Relaxed point defects in InSe (P63/mmc)

Each is one defect in a periodic cell, named by the atoms that it adds and removes. Nearby atoms may have rearranged, and its site needn't be the most stable one. Unless it was free, the lattice is the bulk crystal's, which may come from another functional.

Ga in place of one Se atom (GaIn28Se27, charge -3), loosely relaxed in r2SCAN+rVV10:
56
Lattice="-8.0333 6.9571 0 -10.0416 -3.4785 0 -2.0083 3.4785 16.9305" pbc="T T T"
Se -8.047 -2.311 1.618
Se -6.032 1.136 1.575
Se -14.076 1.162 1.562
Se -10.048 1.158 1.615
Se -2.01 1.169 1.606
Se -12.077 4.636 1.592
Se -8.048 4.643 1.552
In -16.08 2.297 2.849
In -4.039 2.327 2.849
In -10.047 5.784 2.848
In -10.047 -1.151 2.889
In -6.024 -1.157 2.889
In -12.071 2.313 2.878
In -8.016 2.336 2.872
In -4.037 2.266 5.634
In -10.073 5.79 5.635
In -6.019 5.763 5.631
In -10.049 -1.195 5.679
In -11.977 2.279 5.67
In -8.131 2.311 5.669
In -14.065 5.762 5.673
Se -14.054 1.128 6.878
Se -2.023 1.133 6.942
Se -6.073 1.155 6.895
Se -16.084 4.595 6.942
Se -12.051 4.606 6.93
Se -8.054 4.653 6.909
Se -10.05 1.056 7.053
Ga -10.043 -1.1 9.339
Se -4.053 2.316 10.072
Se -12.098 2.392 10.131
Se -8.021 2.375 10.148
Se -10.048 5.727 10.107
Se -5.986 5.782 10.104
Se -13.955 5.85 10.077
In -16.304 4.863 11.044
In -10.079 0.842 11.124
In -9.765 8.289 11.06
In -6.023 1.179 11.349
In -4.014 4.62 11.34
In -12.054 4.667 11.409
In -8.013 4.679 11.358
In -16.017 4.661 13.901
In -10.033 8.106 13.913
In -10.028 1.164 13.958
In -4.004 4.639 14.124
In -8.013 4.651 14.137
In -14.024 8.125 14.136
In -12.042 4.654 14.177
Se -18.044 5.777 15.283
Se -12.021 2.306 15.399
Se -8.019 2.317 15.388
Se -14.061 5.81 15.419
Se -10.013 5.826 15.405
Se -5.993 5.844 15.372
Se -11.996 9.274 15.389

Ga in place of one Se atom (GaIn28Se27, charge -1), loosely relaxed in r2SCAN+rVV10:
56
Lattice="-8.0333 6.9571 0 -10.0416 -3.4785 0 -2.0083 3.4785 16.9305" pbc="T T T"
Se -8.038 -2.235 1.59
Se -2.05 1.24 1.584
Se -14.073 1.267 1.573
Se -10.074 1.262 1.58
Se -6.061 1.25 1.56
Se -12.067 4.694 1.583
Se -8.044 4.712 1.589
In -10.061 -1.073 2.805
In -6.019 -1.061 2.849
In -4.059 2.424 2.828
In -10.06 5.865 2.835
In -16.079 2.402 2.855
In -12.069 2.396 2.886
In -8.052 2.395 2.863
In -10.06 -1.084 5.58
In -16.074 2.37 5.645
In -4.095 2.404 5.613
In -10.06 5.814 5.616
In -14.033 5.865 5.643
In -12.075 2.366 5.677
In -8.055 2.356 5.655
Se -2.047 1.217 6.838
Se -14.09 1.221 6.948
Se -10.065 1.187 6.928
Se -6.047 1.222 6.931
Se -16.099 4.72 6.898
Se -12.053 4.696 6.941
Se -8.046 4.694 6.93
Ga -8.16 7.178 8.836
Se -3.851 2.342 10.049
Se -7.84 2.382 10.025
Se -11.855 2.073 10.137
Se -10.114 5.637 10.145
Se -14.089 5.666 10.144
Se -6.048 6.012 10.228
In -9.621 8.175 11.17
In -9.666 0.901 11.307
In -5.853 1.108 11.254
In -16.529 5.178 11.304
In -14.007 1.142 11.361
In -12.107 4.402 11.378
In -8.004 4.611 11.393
In -10.042 8.182 14.008
In -10.024 1.237 14.1
In -16.182 4.7 14.052
In -14.033 8.13 14.054
In -12.073 4.608 14.15
In -8.043 4.628 14.167
In -4.04 4.654 14.162
Se -14.095 5.812 15.333
Se -7.959 2.317 15.431
Se -10.064 5.826 15.358
Se -18.131 5.863 15.438
Se -6.039 5.865 15.381
Se -12.064 9.279 15.394
Se -12.071 2.319 15.455

Ga in place of one Se atom (GaIn28Se27, charge +1), relaxed in r2SCAN+rVV10:
56
Lattice="-8.0333 6.9571 0 -10.0416 -3.4785 0 -2.0083 3.4785 16.9305" pbc="T T T"
Se -8.034 -2.253 1.583
Se -14.05 1.224 1.564
Se -10.058 1.243 1.561
Se -6.059 1.22 1.573
Se -2.034 1.215 1.563
Se -12.071 4.688 1.558
Se -8.045 4.679 1.572
In -10.058 -1.087 2.791
In -6.02 -1.096 2.842
In -16.068 2.368 2.811
In -4.037 2.384 2.815
In -10.055 5.844 2.806
In -12.053 2.384 2.855
In -8.05 2.376 2.858
In -10.054 -1.068 5.557
In -16.048 2.371 5.589
In -12.061 2.383 5.648
In -4.098 2.425 5.597
In -10.078 5.823 5.579
In -14.002 5.884 5.633
In -8.055 2.337 5.655
Se -2.043 1.225 6.818
Se -14.079 1.233 6.925
Se -10.066 1.19 6.929
Se -6.035 1.23 6.94
Se -16.082 4.717 6.853
Se -12.043 4.701 6.945
Se -8.044 4.728 6.899
Ga -8.127 7.111 8.666
Se -11.941 2.231 10.073
Se -8.042 2.268 10.066
Se -3.86 2.379 10.066
Se -14.181 5.725 10.116
Se -10.059 5.891 10.215
Se -6.083 5.936 10.212
In -5.918 1.156 11.264
In -9.645 8.412 11.3
In -9.979 0.984 11.381
In -14.013 1.195 11.361
In -12.123 4.57 11.356
In -8.068 4.574 11.398
In -16.38 4.886 11.415
In -12.046 4.629 14.134
In -4.01 4.656 14.142
In -14.015 8.127 14.054
In -9.971 8.168 14.106
In -10.018 1.108 14.2
In -8.027 4.615 14.164
In -16.117 4.679 14.206
Se -12.025 2.32 15.405
Se -7.981 2.287 15.387
Se -14.039 5.826 15.368
Se -10.035 5.824 15.355
Se -6.017 5.802 15.403
Se -12.022 9.276 15.359
Se -18.082 5.813 15.544

Ga in place of one Se atom (GaIn28Se27, charge +3), relaxed in r2SCAN+rVV10:
56
Lattice="-8.0333 6.9571 0 -10.0416 -3.4785 0 -2.0083 3.4785 16.9305" pbc="T T T"
Se -2.079 1.126 1.543
Se -10.041 1.254 1.529
Se -7.979 -2.343 1.557
Se -14.059 1.175 1.668
Se -6.037 1.181 1.66
Se -8.045 4.64 1.676
Se -12.049 4.652 1.673
In -10.053 -1.136 2.582
In -6.038 -1.149 2.897
In -16.074 2.343 2.907
In -12.025 2.318 2.902
In -8.052 2.309 2.919
In -3.998 2.323 2.901
In -10.039 5.827 2.917
In -10.055 -1.135 5.336
In -12.093 2.328 5.7
In -7.977 2.278 5.719
In -4.009 2.393 5.701
In -14.023 5.841 5.697
In -10.024 5.756 5.71
In -6.087 5.771 5.703
Se -10.048 1.027 6.935
Se -1.889 1.233 6.916
Se -16.205 4.731 6.901
Se -14.097 1.21 7
Se -5.962 1.164 7.006
Se -12.058 4.639 6.992
Se -8.053 4.595 7.009
Ga -10.02 -1.176 8.66
Se -10.028 5.828 9.948
Se -12.004 2.253 9.962
Se -8.068 2.271 9.954
Se -3.994 2.341 9.966
Se -14.113 5.734 9.966
Se -6.043 5.837 9.972
In -6.032 1.127 11.218
In -12.038 4.615 11.222
In -8.039 4.635 11.241
In -14.057 1.171 11.263
In -10.163 8.058 11.333
In -10.028 1.36 11.42
In -15.929 4.534 11.423
In -12.044 4.626 14.016
In -8.028 4.611 14.024
In -4.026 4.636 14.045
In -14.053 8.101 14.001
In -10.028 1.128 14.222
In -16.093 4.639 14.235
In -10.006 8.119 14.153
Se -12.068 2.33 15.323
Se -7.978 2.315 15.329
Se -14.019 5.806 15.312
Se -10.028 5.763 15.293
Se -6.037 5.753 15.339
Se -12.057 9.264 15.292
Se -18.088 5.785 15.45

Ga in place of one Se atom (GaIn28Se27, charge -2, atomic moments summing to 0.6 μB), loosely relaxed in r2SCAN+rVV10:
56
Lattice="-8.0333 6.9571 0 -10.0416 -3.4785 0 -2.0083 3.4785 16.9305" pbc="T T T"
Se -8.052 -2.329 1.584
Se -14.088 1.148 1.556
Se -6.057 1.139 1.565
Se -2.04 1.146 1.584
Se -10.067 1.151 1.58
Se -12.085 4.625 1.581
Se -8.066 4.621 1.561
In -10.063 -1.169 2.829
In -16.094 2.293 2.834
In -12.081 2.3 2.849
In -4.054 2.313 2.838
In -10.063 5.774 2.845
In -6.041 -1.165 2.863
In -8.048 2.31 2.855
In -10.061 -1.199 5.613
In -12.047 2.282 5.64
In -4.06 2.281 5.626
In -10.072 5.753 5.635
In -6.036 5.753 5.622
In -8.079 2.295 5.652
In -14.067 5.757 5.652
Se -14.079 1.127 6.894
Se -10.067 1.089 6.947
Se -6.062 1.131 6.909
Se -2.039 1.125 6.885
Se -16.1 4.598 6.902
Se -12.067 4.591 6.925
Se -8.054 4.621 6.912
Ga -10 -1.161 9.246
Se -4.081 2.411 10.035
Se -11.955 2.254 10.136
Se -8.004 2.357 10.136
Se -13.932 5.804 10.086
Se -10.04 5.815 10.097
Se -6.018 5.972 10.139
In -9.796 8.376 11.072
In -16.237 5.012 11.229
In -9.918 0.776 11.264
In -14.069 1.227 11.316
In -5.968 1.177 11.325
In -8.009 4.701 11.32
In -11.981 4.595 11.356
In -10.061 8.119 13.922
In -16.054 4.687 14.035
In -10.02 1.135 14.063
In -12.025 4.633 14.131
In -4.011 4.648 14.104
In -8.023 4.653 14.105
In -14.012 8.131 14.114
Se -12.029 2.307 15.391
Se -8 2.327 15.379
Se -18.092 5.765 15.368
Se -14.026 5.813 15.398
Se -10.019 5.821 15.374
Se -6.005 5.835 15.363
Se -12.01 9.296 15.384

Ga in place of one Se atom (GaIn28Se27, atomic moments summing to 0.6 μB), relaxed in r2SCAN+rVV10:
56
Lattice="-8.0333 6.9571 0 -10.0416 -3.4785 0 -2.0083 3.4785 16.9305" pbc="T T T"
Se -8.042 -2.238 1.591
Se -14.068 1.25 1.579
Se -6.063 1.237 1.577
Se -2.047 1.233 1.579
Se -10.07 1.259 1.577
Se -12.075 4.699 1.584
Se -8.048 4.702 1.584
In -10.064 -1.074 2.803
In -16.08 2.394 2.84
In -4.051 2.408 2.829
In -10.06 5.861 2.826
In -6.03 -1.076 2.857
In -12.066 2.394 2.879
In -8.055 2.393 2.863
In -10.063 -1.066 5.577
In -16.068 2.38 5.627
In -4.098 2.426 5.616
In -10.074 5.832 5.605
In -12.072 2.384 5.673
In -8.057 2.357 5.659
In -14.026 5.881 5.653
Se -2.051 1.233 6.837
Se -14.09 1.238 6.946
Se -10.068 1.199 6.934
Se -6.045 1.235 6.941
Se -16.102 4.725 6.89
Se -8.052 4.717 6.915
Se -12.054 4.707 6.95
Ga -8.13 7.17 8.796
Se -7.921 2.332 10.033
Se -3.872 2.362 10.048
Se -11.872 2.115 10.107
Se -14.111 5.69 10.116
Se -10.097 5.73 10.167
Se -6.069 6.012 10.243
In -9.686 8.243 11.224
In -9.772 0.892 11.324
In -5.883 1.123 11.252
In -16.465 5.097 11.339
In -14.002 1.169 11.354
In -12.114 4.452 11.356
In -8.028 4.587 11.39
In -14.023 8.114 14.047
In -10.015 1.161 14.131
In -12.06 4.608 14.131
In -16.136 4.687 14.101
In -4.021 4.653 14.146
In -9.993 8.165 14.061
In -8.028 4.61 14.158
Se -14.06 5.809 15.347
Se -10.046 5.814 15.344
Se -12.038 2.308 15.418
Se -7.966 2.291 15.4
Se -6.026 5.833 15.378
Se -12.036 9.269 15.358
Se -18.097 5.829 15.477

Ga in place of one Se atom (GaIn28Se27, charge +2, atomic moments summing to 0.6 μB), relaxed in r2SCAN+rVV10:
56
Lattice="-8.0333 6.9571 0 -10.0416 -3.4785 0 -2.0083 3.4785 16.9305" pbc="T T T"
Se -2.082 1.125 1.536
Se -10.05 1.255 1.524
Se -7.978 -2.337 1.558
Se -14.058 1.173 1.628
Se -6.042 1.178 1.621
Se -8.048 4.639 1.639
Se -12.054 4.651 1.628
In -10.057 -1.136 2.58
In -6.022 -1.141 2.879
In -16.073 2.33 2.879
In -12.042 2.328 2.88
In -8.046 2.314 2.891
In -4.015 2.328 2.871
In -10.046 5.811 2.889
In -10.053 -1.136 5.33
In -12.102 2.342 5.677
In -7.985 2.303 5.69
In -4.034 2.395 5.668
In -10.034 5.745 5.682
In -14.01 5.847 5.676
In -6.072 5.766 5.674
Se -1.928 1.218 6.845
Se -16.171 4.716 6.844
Se -10.057 1.059 6.874
Se -14.095 1.205 6.984
Se -5.98 1.174 6.986
Se -12.058 4.64 6.987
Se -8.048 4.61 6.989
Ga -10.044 -1.193 8.617
Se -11.946 2.22 10.033
Se -8.088 2.22 10.013
Se -3.926 2.36 10.035
Se -14.152 5.704 10.045
Se -10.018 5.884 10.017
Se -6.09 5.897 10.035
In -5.984 1.124 11.226
In -12.019 4.611 11.249
In -14.077 1.228 11.267
In -8.063 4.597 11.253
In -10.01 1.042 11.42
In -16.193 4.695 11.425
In -9.92 8.202 11.358
In -12.035 4.623 14.038
In -8.028 4.595 14.04
In -14.037 8.1 14.014
In -4.029 4.649 14.05
In -10.027 1.11 14.236
In -16.095 4.637 14.241
In -9.996 8.117 14.186
Se -12.067 2.327 15.346
Se -7.97 2.302 15.348
Se -14.012 5.803 15.33
Se -10.02 5.751 15.326
Se -12.053 9.281 15.311
Se -6.039 5.746 15.358
Se -18.079 5.779 15.51
